Relaxed crystal structures

Cr3ReB4 (Imm2), relaxed in PBE:
{"group": "Imm2", "cell": {"a": 2.963, "b": 2.972, "c": 16.017}, "sites": [["Re", "2a", 0, 0, 0.5803], ["Cr", "2a", 0, 0, 0.1908], ["Cr", "2b", 0, 0.5, 0.4325], ["Cr", "2b", 0, 0.5, 0.8284], ["B", "2a", 0, 0, 0.0329], ["B", "2a", 0, 0, 0.728], ["B", "2b", 0, 0.5, 0.9678], ["B", "2b", 0, 0.5, 0.2915]]}

WCr2MnB4 (Imm2), relaxed in PBE:
{"group": "Imm2", "cell": {"a": 2.997, "b": 2.975, "c": 16.036}, "sites": [["W", "2a", 0, 0, 0.5835], ["Mn", "2a", 0, 0, 0.1941], ["Cr", "2b", 0, 0.5, 0.4336], ["Cr", "2b", 0, 0.5, 0.8312], ["B", "2a", 0, 0, 0.0342], ["B", "2a", 0, 0, 0.7297], ["B", "2b", 0, 0.5, 0.9711], ["B", "2b", 0, 0.5, 0.2926]]}

WCr2MnB4 (Imm2), no spin, relaxed in PBE:
{"group": "Imm2", "cell": {"a": 2.989, "b": 2.953, "c": 16.081}, "sites": [["W", "2a", 0, 0, 0.5835], ["Mn", "2a", 0, 0, 0.195], ["Cr", "2b", 0, 0.5, 0.4343], ["Cr", "2b", 0, 0.5, 0.8316], ["B", "2a", 0, 0, 0.0341], ["B", "2a", 0, 0, 0.7312], ["B", "2b", 0, 0.5, 0.9712], ["B", "2b", 0, 0.5, 0.2938]]}

WCr3B4 (Imm2), no spin, relaxed in PBE:
{"group": "Imm2", "cell": {"a": 2.992, "b": 2.972, "c": 16.075}, "sites": [["W", "2a", 0, 0, 0.5835], ["Cr", "2a", 0, 0, 0.1909], ["Cr", "2b", 0, 0.5, 0.4345], ["Cr", "2b", 0, 0.5, 0.8308], ["B", "2a", 0, 0, 0.034], ["B", "2a", 0, 0, 0.7312], ["B", "2b", 0, 0.5, 0.9707], ["B", "2b", 0, 0.5, 0.2936]]}

VCr2ReB4 (Imm2), relaxed in PBE:
{"group": "Imm2", "cell": {"a": 2.974, "b": 2.997, "c": 16.088}, "sites": [["Re", "2a", 0, 0, 0.5803], ["V", "2a", 0, 0, 0.1868], ["Cr", "2b", 0, 0.5, 0.4319], ["Cr", "2b", 0, 0.5, 0.8277], ["B", "2a", 0, 0, 0.0314], ["B", "2a", 0, 0, 0.7286], ["B", "2b", 0, 0.5, 0.9669], ["B", "2b", 0, 0.5, 0.2908]]}
